Relaxed structures from a DFT study of MoO2Cl2 adsorbed on TiN(111), with a full layer of O in the places of the next N, and H on one O in three

They can include metastable forms and reference structures, such as a clean host or a free molecule. Learned potentials proposed many of the starting structures, and made any amorphous part.

A slab (Cl2H4MoN36O26Ti48), relaxed in r2SCAN+rVV10 with the first 48 atoms held:
117
Lattice="10.3475 0 0 -5.1737 8.9612 0 0 0 31" pbc="T T F"
O 1.725 0 5
O 6.898 0 5
O -0.862 1.494 5
O 4.311 1.494 5
O 1.725 2.987 5
O 6.898 2.987 5
O -0.862 4.481 5
O 4.311 4.481 5
O -3.449 5.974 5
O 1.725 5.974 5
O -0.862 7.468 5
O 4.311 7.468 5
Ti 3.449 0 5.95
Ti 8.623 0 5.95
Ti 0.862 1.494 5.95
Ti 6.036 1.494 5.95
Ti -1.725 2.987 5.95
Ti 3.449 2.987 5.95
Ti 0.862 4.481 5.95
Ti 6.036 4.481 5.95
Ti -1.725 5.974 5.95
Ti 3.449 5.974 5.95
Ti -4.311 7.468 5.95
Ti 0.862 7.468 5.95
N 0 0 7.17
N 5.174 0 7.17
N 2.587 1.494 7.17
N 7.761 1.494 7.17
N 0 2.987 7.17
N 5.174 2.987 7.17
N -2.587 4.481 7.17
N 2.587 4.481 7.17
N 0 5.974 7.17
N 5.174 5.974 7.17
N -2.587 7.468 7.17
N 2.587 7.468 7.17
Ti 1.725 0 8.389
Ti 6.898 0 8.389
Ti -0.862 1.494 8.389
Ti 4.311 1.494 8.389
Ti 1.725 2.987 8.389
Ti 6.898 2.987 8.389
Ti -0.862 4.481 8.389
Ti 4.311 4.481 8.389
Ti -3.449 5.974 8.389
Ti 1.725 5.974 8.389
Ti -0.862 7.468 8.389
Ti 4.311 7.468 8.389
N 0.861 1.497 9.616
N 6.033 1.498 9.613
N -1.72 2.988 9.614
N 3.452 2.988 9.616
N 0.861 4.476 9.613
N 6.034 4.477 9.611
N -1.726 5.978 9.614
N 3.448 5.977 9.616
N -4.307 7.468 9.615
N 0.866 7.467 9.616
N -1.727 8.958 9.614
N 3.447 8.958 9.613
Ti 5.176 0.001 10.834
Ti 2.586 1.493 10.838
Ti 7.76 1.493 10.832
Ti -2.587 4.48 10.83
Ti 2.583 4.481 10.839
Ti -0.002 5.973 10.836
Ti 5.175 5.971 10.835
Ti 5.173 8.957 10.834
Ti -0.001 2.989 10.855
Ti 5.176 2.99 10.856
Ti -2.584 7.468 10.854
Ti 2.589 7.469 10.851
N -0.856 1.498 12.063
N 4.315 1.501 12.069
N 1.716 2.987 12.075
N 6.888 2.987 12.062
N -0.854 4.472 12.064
N 4.315 4.469 12.067
N -3.446 5.981 12.064
N 1.729 5.98 12.07
N -0.874 7.469 12.066
N 4.298 7.468 12.069
N 1.731 8.949 12.068
N -3.444 8.953 12.07
Ti 8.555 2.991 13.239
Ti -1.691 5.908 13.246
Ti 3.489 0.065 13.267
Ti 8.657 0.077 13.262
Ti 0.899 1.435 13.268
Ti 6.069 1.432 13.255
Ti 3.383 2.988 13.273
Ti 0.9 4.539 13.274
Ti 6.071 4.539 13.252
Ti 3.497 5.908 13.254
Ti 0.782 7.46 13.252
Ti 5.961 7.472 13.255
O 2.585 1.486 14.259
O 7.756 1.496 14.256
O -0.002 2.98 14.349
O 5.179 2.979 14.348
O 2.586 4.483 14.261
O 7.759 4.482 14.311
O -0.006 5.967 14.261
O 5.178 5.971 14.259
O 0.001 8.955 14.257
O 5.167 8.956 14.258
O -2.591 7.464 14.351
O 2.585 7.465 14.382
H -0.233 3.019 15.315
H 5.406 3.044 15.316
H -2.584 7.333 15.321
H 2.582 7.459 15.347
O -1.163 3.318 16.616
O 6.278 3.412 16.618
Mo 7.756 4.089 17.15
Cl -2.503 6.395 17.2
Cl 7.747 3.783 19.381

A slab (Cl2H4MoN36O26Ti48), relaxed in r2SCAN+rVV10 with the first 48 atoms held:
117
Lattice="10.3475 0 0 -5.1737 8.9612 0 0 0 31" pbc="T T F"
O 1.725 0 5
O 6.898 0 5
O -0.862 1.494 5
O 4.311 1.494 5
O 1.725 2.987 5
O 6.898 2.987 5
O -0.862 4.481 5
O 4.311 4.481 5
O -3.449 5.974 5
O 1.725 5.974 5
O -0.862 7.468 5
O 4.311 7.468 5
Ti 3.449 0 5.95
Ti 8.623 0 5.95
Ti 0.862 1.494 5.95
Ti 6.036 1.494 5.95
Ti -1.725 2.987 5.95
Ti 3.449 2.987 5.95
Ti 0.862 4.481 5.95
Ti 6.036 4.481 5.95
Ti -1.725 5.974 5.95
Ti 3.449 5.974 5.95
Ti -4.311 7.468 5.95
Ti 0.862 7.468 5.95
N 0 0 7.17
N 5.174 0 7.17
N 2.587 1.494 7.17
N 7.761 1.494 7.17
N 0 2.987 7.17
N 5.174 2.987 7.17
N -2.587 4.481 7.17
N 2.587 4.481 7.17
N 0 5.974 7.17
N 5.174 5.974 7.17
N -2.587 7.468 7.17
N 2.587 7.468 7.17
Ti 1.725 0 8.389
Ti 6.898 0 8.389
Ti -0.862 1.494 8.389
Ti 4.311 1.494 8.389
Ti 1.725 2.987 8.389
Ti 6.898 2.987 8.389
Ti -0.862 4.481 8.389
Ti 4.311 4.481 8.389
Ti -3.449 5.974 8.389
Ti 1.725 5.974 8.389
Ti -0.862 7.468 8.389
Ti 4.311 7.468 8.389
N 0.86 1.497 9.616
N 6.035 1.497 9.616
N -1.721 2.987 9.616
N 3.454 2.987 9.614
N 0.861 4.477 9.613
N 6.034 4.477 9.612
N -1.726 5.978 9.615
N 3.448 5.978 9.614
N -4.307 7.469 9.614
N 0.866 7.468 9.616
N -1.726 8.958 9.614
N 3.446 8.958 9.613
Ti 5.174 -0.001 10.838
Ti 2.587 1.496 10.834
Ti 7.763 1.49 10.839
Ti 2.587 4.48 10.832
Ti 7.758 4.48 10.835
Ti -0.003 5.971 10.834
Ti 5.174 5.974 10.83
Ti 5.173 8.959 10.836
Ti 0 2.99 10.851
Ti 5.176 2.991 10.856
Ti -2.588 7.47 10.854
Ti 2.589 7.468 10.855
N -0.859 1.5 12.07
N 4.317 1.5 12.069
N 1.712 2.987 12.068
N 6.887 2.984 12.067
N -0.855 4.469 12.069
N 4.317 4.471 12.062
N -3.444 5.981 12.064
N 1.726 5.982 12.063
N -0.872 7.468 12.07
N 4.3 7.47 12.064
N -3.442 8.952 12.065
N 1.729 8.954 12.075
Ti 3.487 5.918 13.238
Ti 5.963 7.464 13.246
Ti 3.486 0.068 13.268
Ti 8.655 0.063 13.273
Ti 0.896 1.421 13.252
Ti 6.07 1.437 13.274
Ti 3.38 2.986 13.255
Ti 8.542 2.996 13.253
Ti 0.913 4.549 13.262
Ti 6.07 4.541 13.252
Ti -1.683 5.912 13.255
Ti 0.795 7.471 13.268
O 2.581 1.492 14.257
O 7.763 1.494 14.261
O 5.165 2.989 14.349
O 2.591 4.478 14.256
O 7.756 4.483 14.259
O -0.001 5.966 14.258
O 5.176 5.975 14.311
O 2.584 7.463 14.349
O -0.005 8.957 14.259
O 5.171 8.953 14.261
O -0.001 2.985 14.382
O -2.587 7.463 14.351
H -0.003 2.98 15.347
H 5.111 3.219 15.317
H 2.736 7.283 15.314
H -2.704 7.405 15.322
O 5.003 4.169 16.618
O 3.457 6.634 16.616
Mo 4.843 5.787 17.148
Cl -3.559 7.029 17.204
Cl 4.58 5.623 19.378

A slab (Cl2H4MoN36O26Ti48), relaxed in r2SCAN+rVV10 with the first 48 atoms held:
117
Lattice="10.3475 0 0 -5.1737 8.9612 0 0 0 31" pbc="T T F"
O 1.725 0 5
O 6.898 0 5
O -0.862 1.494 5
O 4.311 1.494 5
O 1.725 2.987 5
O 6.898 2.987 5
O -0.862 4.481 5
O 4.311 4.481 5
O -3.449 5.974 5
O 1.725 5.974 5
O -0.862 7.468 5
O 4.311 7.468 5
Ti 3.449 0 5.95
Ti 8.623 0 5.95
Ti 0.862 1.494 5.95
Ti 6.036 1.494 5.95
Ti -1.725 2.987 5.95
Ti 3.449 2.987 5.95
Ti 0.862 4.481 5.95
Ti 6.036 4.481 5.95
Ti -1.725 5.974 5.95
Ti 3.449 5.974 5.95
Ti -4.311 7.468 5.95
Ti 0.862 7.468 5.95
N 0 0 7.17
N 5.174 0 7.17
N 2.587 1.494 7.17
N 7.761 1.494 7.17
N 0 2.987 7.17
N 5.174 2.987 7.17
N -2.587 4.481 7.17
N 2.587 4.481 7.17
N 0 5.974 7.17
N 5.174 5.974 7.17
N -2.587 7.468 7.17
N 2.587 7.468 7.17
Ti 1.725 0 8.389
Ti 6.898 0 8.389
Ti -0.862 1.494 8.389
Ti 4.311 1.494 8.389
Ti 1.725 2.987 8.389
Ti 6.898 2.987 8.389
Ti -0.862 4.481 8.389
Ti 4.311 4.481 8.389
Ti -3.449 5.974 8.389
Ti 1.725 5.974 8.389
Ti -0.862 7.468 8.389
Ti 4.311 7.468 8.389
N 0.86 1.497 9.614
N 6.035 1.497 9.616
N -1.721 2.988 9.616
N 3.453 2.987 9.616
N 0.86 4.477 9.614
N 6.034 4.478 9.614
N -1.726 5.977 9.616
N 3.447 5.978 9.615
N -4.307 7.468 9.614
N 0.866 7.468 9.616
N -1.727 8.957 9.612
N 3.447 8.958 9.612
Ti 5.17 0.001 10.835
Ti 2.585 1.492 10.832
Ti 7.76 1.491 10.836
Ti 2.588 4.481 10.835
Ti 7.76 4.476 10.838
Ti -0.001 5.973 10.839
Ti 5.173 5.975 10.835
Ti 5.172 8.959 10.83
Ti 0.002 2.986 10.855
Ti 5.175 2.99 10.851
Ti -2.587 7.469 10.856
Ti 2.588 7.471 10.855
N -0.861 1.502 12.063
N 4.316 1.502 12.067
N 1.713 2.99 12.065
N 6.887 2.987 12.071
N -0.858 4.473 12.075
N 4.318 4.468 12.069
N -3.442 5.98 12.066
N 1.727 5.979 12.07
N -0.874 7.467 12.07
N 4.299 7.467 12.065
N -3.444 8.952 12.062
N 1.728 8.95 12.065
Ti 0.895 1.434 13.24
Ti 5.968 7.47 13.244
Ti 3.487 0.059 13.264
Ti 8.664 0.062 13.252
Ti 6.084 1.428 13.253
Ti 3.368 2.978 13.253
Ti 8.554 2.992 13.266
Ti 0.897 4.542 13.277
Ti 6.071 4.556 13.262
Ti -1.691 5.918 13.274
Ti 3.484 5.909 13.254
Ti 0.788 7.47 13.259
O 5.172 0.002 14.257
O 2.582 1.485 14.256
O 7.764 1.487 14.261
O 2.588 4.474 14.258
O 7.753 4.476 14.261
O 0 5.972 14.259
O 5.169 5.976 14.259
O -2.59 7.473 14.35
O 5.166 8.956 14.31
O -0.001 2.984 14.35
O 5.171 2.984 14.383
O 2.585 7.462 14.351
H 0.068 2.757 15.315
H 5.167 2.978 15.347
H 2.686 7.529 15.322
H -2.77 7.628 15.317
O 0.258 1.792 16.619
O -3.545 8.189 16.62
Mo 0.305 0.17 17.153
Cl 3.435 8.055 17.209
Cl 0.576 0.315 19.384

A slab (Cl2H4MoN36O26Ti48), relaxed in r2SCAN+rVV10 with the first 48 atoms held:
117
Lattice="10.3475 0 0 -5.1737 8.9612 0 0 0 31" pbc="T T F"
O 1.725 0 5
O 6.898 0 5
O -0.862 1.494 5
O 4.311 1.494 5
O 1.725 2.987 5
O 6.898 2.987 5
O -0.862 4.481 5
O 4.311 4.481 5
O -3.449 5.974 5
O 1.725 5.974 5
O -0.862 7.468 5
O 4.311 7.468 5
Ti 3.449 0 5.95
Ti 8.623 0 5.95
Ti 0.862 1.494 5.95
Ti 6.036 1.494 5.95
Ti -1.725 2.987 5.95
Ti 3.449 2.987 5.95
Ti 0.862 4.481 5.95
Ti 6.036 4.481 5.95
Ti -1.725 5.974 5.95
Ti 3.449 5.974 5.95
Ti -4.311 7.468 5.95
Ti 0.862 7.468 5.95
N 0 0 7.17
N 5.174 0 7.17
N 2.587 1.494 7.17
N 7.761 1.494 7.17
N 0 2.987 7.17
N 5.174 2.987 7.17
N -2.587 4.481 7.17
N 2.587 4.481 7.17
N 0 5.974 7.17
N 5.174 5.974 7.17
N -2.587 7.468 7.17
N 2.587 7.468 7.17
Ti 1.725 0 8.389
Ti 6.898 0 8.389
Ti -0.862 1.494 8.389
Ti 4.311 1.494 8.389
Ti 1.725 2.987 8.389
Ti 6.898 2.987 8.389
Ti -0.862 4.481 8.389
Ti 4.311 4.481 8.389
Ti -3.449 5.974 8.389
Ti 1.725 5.974 8.389
Ti -0.862 7.468 8.389
Ti 4.311 7.468 8.389
N 0.862 1.487 9.622
N 6.038 1.504 9.618
N -1.712 2.974 9.604
N 3.465 3.001 9.6
N 0.863 4.471 9.617
N 6.036 4.489 9.62
N -1.73 5.979 9.614
N 3.453 5.982 9.62
N -4.306 7.468 9.615
N 0.85 7.467 9.595
N -1.733 8.957 9.612
N 3.452 8.957 9.619
Ti 2.61 1.526 10.797
Ti 7.778 1.485 10.847
Ti -2.564 4.448 10.805
Ti 2.605 4.485 10.835
Ti -0.006 5.973 10.824
Ti 2.539 7.471 10.816
Ti -0.005 8.959 10.819
Ti 0.002 2.967 10.862
Ti 5.179 3.015 10.864
Ti 5.193 6.022 10.892
Ti -2.628 7.47 10.895
Ti 5.189 8.916 10.884
N 1.748 0.012 12.05
N -0.868 7.467 12.045
N 4.261 7.469 12.043
N -0.859 1.498 12.073
N 4.318 1.514 12.058
N 1.72 2.982 12.067
N 6.892 2.992 12.07
N -0.858 4.46 12.063
N 4.315 4.475 12.063
N -3.434 5.969 12.062
N 1.723 5.984 12.051
N 1.73 8.95 12.063
Ti 8.672 0.023 13.221
Ti 3.471 0.081 13.186
Ti 0.914 1.407 13.201
Ti 6.081 4.552 13.204
Ti -1.706 5.9 13.186
Ti 3.475 5.953 13.187
Ti 6.076 1.426 13.269
Ti 3.362 2.99 13.287
Ti 8.53 2.994 13.288
Ti 0.898 4.559 13.26
Ti 0.783 7.477 13.251
O 7.76 1.487 14.248
O 2.585 4.477 14.241
O -0.006 5.979 14.248
O -0.011 8.95 14.245
O 2.596 1.482 14.256
O 5.174 2.984 14.338
O -2.584 4.493 14.265
O 2.565 7.458 14.349
O 10.327 0.025 14.399
O 0.002 2.983 14.37
O 5.083 5.934 14.482
O -2.395 7.473 14.553
Ti 6.016 7.471 14.887
H 0.029 2.975 15.334
H 5.216 3.141 15.312
H 2.515 7.264 15.313
H -1.807 7.465 15.325
O 5.933 7.252 16.64
O 5.25 4.033 16.731
Mo 4.881 5.657 17
Cl 2.627 6.179 17.094
Cl 5.112 5.797 19.257

A slab (Cl2H4MoN36O26Ti48, net moment 0.7 μB), relaxed in r2SCAN+rVV10 with the first 48 atoms held:
117
Lattice="10.3475 0 0 -5.1737 8.9612 0 0 0 31" pbc="T T F"
O 1.725 0 5
O 6.898 0 5
O -0.862 1.494 5
O 4.311 1.494 5
O 1.725 2.987 5
O 6.898 2.987 5
O -0.862 4.481 5
O 4.311 4.481 5
O -3.449 5.974 5
O 1.725 5.974 5
O -0.862 7.468 5
O 4.311 7.468 5
Ti 3.449 0 5.95
Ti 8.623 0 5.95
Ti 0.862 1.494 5.95
Ti 6.036 1.494 5.95
Ti -1.725 2.987 5.95
Ti 3.449 2.987 5.95
Ti 0.862 4.481 5.95
Ti 6.036 4.481 5.95
Ti -1.725 5.974 5.95
Ti 3.449 5.974 5.95
Ti -4.311 7.468 5.95
Ti 0.862 7.468 5.95
N 0 0 7.17
N 5.174 0 7.17
N 2.587 1.494 7.17
N 7.761 1.494 7.17
N 0 2.987 7.17
N 5.174 2.987 7.17
N -2.587 4.481 7.17
N 2.587 4.481 7.17
N 0 5.974 7.17
N 5.174 5.974 7.17
N -2.587 7.468 7.17
N 2.587 7.468 7.17
Ti 1.725 0 8.389
Ti 6.898 0 8.389
Ti -0.862 1.494 8.389
Ti 4.311 1.494 8.389
Ti 1.725 2.987 8.389
Ti 6.898 2.987 8.389
Ti -0.862 4.481 8.389
Ti 4.311 4.481 8.389
Ti -3.449 5.974 8.389
Ti 1.725 5.974 8.389
Ti -0.862 7.468 8.389
Ti 4.311 7.468 8.389
N 0.86 1.497 9.616
N 6.035 1.496 9.617
N -1.722 2.987 9.616
N 3.454 2.987 9.613
N 0.86 4.477 9.613
N 6.034 4.477 9.611
N -1.726 5.979 9.615
N 3.448 5.978 9.613
N -4.307 7.469 9.613
N 0.866 7.469 9.616
N -1.726 8.958 9.614
N 3.446 8.959 9.613
Ti 2.587 1.496 10.835
Ti 7.763 1.49 10.84
Ti 0 2.99 10.848
Ti 2.587 4.48 10.831
Ti 7.758 4.48 10.834
Ti -0.003 5.972 10.835
Ti 5.175 5.974 10.825
Ti 0 8.96 10.84
Ti 5.173 8.96 10.835
Ti 5.176 2.99 10.855
Ti -2.588 7.471 10.852
Ti 2.589 7.467 10.853
N -0.859 1.5 12.07
N 4.316 1.5 12.07
N 1.712 2.987 12.068
N 6.887 2.983 12.066
N -0.855 4.469 12.069
N 4.316 4.472 12.059
N -3.444 5.981 12.062
N 1.725 5.983 12.062
N -0.87 7.468 12.072
N 4.301 7.471 12.061
N -3.441 8.952 12.065
N 1.728 8.955 12.076
Ti 3.484 5.922 13.236
Ti 5.966 7.465 13.245
Ti 3.484 0.064 13.273
Ti 8.65 0.058 13.278
Ti 0.894 1.421 13.252
Ti 6.066 1.446 13.282
Ti 3.386 2.984 13.26
Ti 8.544 2.997 13.254
Ti 0.915 4.548 13.263
Ti 6.068 4.535 13.25
Ti -1.684 5.916 13.257
Ti 0.803 7.471 13.278
O 2.579 1.492 14.253
O 7.764 1.495 14.258
O 5.162 2.993 14.343
O 2.593 4.479 14.251
O 7.755 4.484 14.253
O 0 5.965 14.255
O 5.177 5.974 14.307
O -2.59 7.461 14.349
O 2.589 7.462 14.343
O -0.005 8.957 14.257
O 5.17 8.951 14.256
O -0.001 2.985 14.383
H -0.004 2.979 15.348
H 5.106 3.288 15.322
H 2.805 7.256 15.319
H -2.728 7.385 15.324
O 5.038 4.147 16.54
O 3.501 6.724 16.542
Mo 4.87 5.794 17.031
Cl -3.485 6.991 17.167
Cl 4.61 5.638 19.268

A slab (Cl2H4MoN36O26Ti48, net moment 0.5 μB), relaxed in rev-vdW-DF2 with the first 48 atoms held:
117
Lattice="10.362 0 0 -5.181 8.9737 0 0 0 31.0434" pbc="T T F"
O 1.727 0 5.007
O 6.908 0 5.007
O -0.863 1.496 5.007
O 4.317 1.496 5.007
O 1.727 2.991 5.007
O 6.908 2.991 5.007
O -0.863 4.487 5.007
O 4.317 4.487 5.007
O -3.454 5.982 5.007
O 1.727 5.982 5.007
O -0.863 7.479 5.007
O 4.317 7.479 5.007
Ti 3.454 0 5.958
Ti 8.635 0 5.958
Ti 0.863 1.496 5.958
Ti 6.045 1.496 5.958
Ti -1.727 2.991 5.958
Ti 3.454 2.991 5.958
Ti 0.863 4.487 5.958
Ti 6.045 4.487 5.958
Ti -1.727 5.982 5.958
Ti 3.454 5.982 5.958
Ti -4.317 7.479 5.958
Ti 0.863 7.479 5.958
N 0 0 7.18
N 5.181 0 7.18
N 2.591 1.496 7.18
N 7.772 1.496 7.18
N 0 2.991 7.18
N 5.181 2.991 7.18
N -2.591 4.487 7.18
N 2.591 4.487 7.18
N 0 5.982 7.18
N 5.181 5.982 7.18
N -2.591 7.479 7.18
N 2.591 7.479 7.18
Ti 1.727 0 8.401
Ti 6.908 0 8.401
Ti -0.863 1.496 8.401
Ti 4.317 1.496 8.401
Ti 1.727 2.991 8.401
Ti 6.908 2.991 8.401
Ti -0.863 4.487 8.401
Ti 4.317 4.487 8.401
Ti -3.454 5.982 8.401
Ti 1.727 5.982 8.401
Ti -0.863 7.479 8.401
Ti 4.317 7.479 8.401
N 0.862 1.5 9.629
N 6.043 1.498 9.63
N -1.724 2.991 9.629
N 3.459 2.991 9.627
N 0.861 4.484 9.626
N 6.042 4.483 9.624
N -1.728 5.987 9.628
N 3.452 5.987 9.627
N -4.313 7.48 9.627
N 0.867 7.479 9.63
N -1.728 8.971 9.628
N 3.451 8.971 9.627
Ti 0 0 10.849
Ti 2.59 4.486 10.846
Ti 7.77 4.486 10.849
Ti 5.182 5.983 10.842
Ti 5.182 0 10.856
Ti 2.591 1.498 10.851
Ti 7.773 1.493 10.855
Ti 0 2.994 10.866
Ti 5.183 2.993 10.87
Ti -0.002 5.982 10.851
Ti -2.59 7.482 10.868
Ti 2.592 7.479 10.869
N -0.86 1.503 12.085
N 4.323 1.502 12.086
N 1.714 2.991 12.082
N 6.896 2.988 12.082
N -0.856 4.476 12.083
N 4.322 4.477 12.073
N -3.447 5.99 12.075
N 1.728 5.992 12.078
N -0.872 7.479 12.088
N 4.306 7.482 12.076
N -3.446 8.965 12.08
N 1.731 8.967 12.092
Ti 3.49 0.066 13.288
Ti 8.667 0.06 13.291
Ti 0.897 1.424 13.269
Ti 6.077 1.442 13.295
Ti 3.387 2.99 13.273
Ti 8.556 2.999 13.271
Ti 6.078 4.546 13.265
Ti 0.913 4.554 13.278
Ti -1.688 5.921 13.272
Ti 3.491 5.927 13.252
Ti 0.798 7.48 13.29
Ti 5.972 7.475 13.259
O 2.584 1.495 14.284
O 7.775 1.496 14.288
O 2.595 4.486 14.28
O 7.766 4.489 14.284
O -0.001 5.974 14.286
O 5.183 5.982 14.311
O -0.005 8.969 14.289
O 5.18 8.965 14.286
O -0.001 2.989 14.409
O 5.171 3.001 14.383
O -2.596 7.471 14.385
O 2.595 7.469 14.383
H -0.002 2.985 15.383
H 5.119 3.234 15.361
H 2.758 7.295 15.36
H -2.713 7.408 15.366
O 5.012 4.173 16.702
O 3.495 6.677 16.701
Mo 4.842 5.782 17.291
Cl -3.546 6.986 17.31
Cl 4.55 5.607 19.526

A slab (Cl2H4MoN36O26Ti48, net moment 0.5 μB), relaxed in vdW-DF2 with the first 48 atoms held:
117
Lattice="10.6041 0 0 -5.3021 9.1834 0 0 0 31.7688" pbc="T T F"
O 1.768 0 5.124
O 7.069 0 5.124
O -0.883 1.531 5.124
O 4.418 1.531 5.124
O 1.768 3.061 5.124
O 7.069 3.061 5.124
O -0.883 4.592 5.124
O 4.418 4.592 5.124
O -3.535 6.122 5.124
O 1.768 6.122 5.124
O -0.883 7.653 5.124
O 4.418 7.653 5.124
Ti 3.534 0 6.098
Ti 8.837 0 6.098
Ti 0.883 1.531 6.098
Ti 6.186 1.531 6.098
Ti -1.768 3.061 6.098
Ti 3.534 3.061 6.098
Ti 0.883 4.592 6.098
Ti 6.186 4.592 6.098
Ti -1.768 6.122 6.098
Ti 3.534 6.122 6.098
Ti -4.418 7.653 6.098
Ti 0.883 7.653 6.098
N 0 0 7.348
N 5.302 0 7.348
N 2.651 1.531 7.348
N 7.953 1.531 7.348
N 0 3.061 7.348
N 5.302 3.061 7.348
N -2.651 4.592 7.348
N 2.651 4.592 7.348
N 0 6.122 7.348
N 5.302 6.122 7.348
N -2.651 7.653 7.348
N 2.651 7.653 7.348
Ti 1.768 0 8.597
Ti 7.069 0 8.597
Ti -0.883 1.531 8.597
Ti 4.418 1.531 8.597
Ti 1.768 3.061 8.597
Ti 7.069 3.061 8.597
Ti -0.883 4.592 8.597
Ti 4.418 4.592 8.597
Ti -3.535 6.122 8.597
Ti 1.768 6.122 8.597
Ti -0.883 7.653 8.597
Ti 4.418 7.653 8.597
N 6.183 4.587 9.848
N -4.413 7.655 9.85
N 0.882 1.536 9.852
N 6.184 1.534 9.854
N -1.763 3.061 9.853
N 3.54 3.061 9.851
N 0.881 4.588 9.85
N -1.769 6.128 9.852
N 3.532 6.128 9.85
N 0.888 7.654 9.854
N -1.768 9.18 9.851
N 3.531 9.18 9.851
Ti -0.001 0 11.095
Ti 2.651 1.532 11.098
Ti 7.954 1.528 11.103
Ti 0 3.065 11.124
Ti 5.305 3.063 11.127
Ti 2.65 4.59 11.091
Ti 7.952 4.591 11.094
Ti -0.002 6.122 11.098
Ti 5.303 6.122 11.086
Ti -2.65 7.658 11.125
Ti 2.652 7.654 11.127
Ti 0.001 9.182 11.105
N -0.881 1.536 12.366
N 4.423 1.536 12.368
N 1.756 3.062 12.364
N 7.059 3.058 12.364
N -0.878 4.582 12.365
N 4.423 4.583 12.354
N -3.529 6.129 12.356
N 1.768 6.13 12.36
N -0.892 7.654 12.37
N 4.408 7.656 12.357
N -3.527 9.176 12.362
N 1.771 9.176 12.374
Ti 3.577 0.076 13.602
Ti 8.873 0.074 13.606
Ti 0.923 1.45 13.581
Ti 6.225 1.466 13.606
Ti 3.454 3.06 13.588
Ti 8.746 3.07 13.583
Ti 0.939 4.67 13.591
Ti 6.226 4.662 13.579
Ti -1.72 6.052 13.586
Ti 3.578 6.056 13.564
Ti 0.805 7.658 13.603
Ti 6.101 7.651 13.572
O 2.645 1.531 14.594
O 7.957 1.531 14.598
O 2.654 4.591 14.587
O 7.948 4.594 14.591
O -0.001 6.114 14.595
O 5.305 6.122 14.597
O -0.005 9.18 14.601
O 5.301 9.175 14.593
O -0.001 3.06 14.723
O 5.294 3.071 14.704
O -2.659 7.646 14.707
O 2.656 7.643 14.704
H -0.004 3.055 15.695
H 5.251 3.249 15.676
H 2.784 7.506 15.675
H -2.748 7.596 15.682
O 5.106 4.297 17.141
O 3.6 6.821 17.141
Mo 4.919 5.896 17.803
Cl -3.665 7.104 17.765
Cl 4.58 5.694 20.076
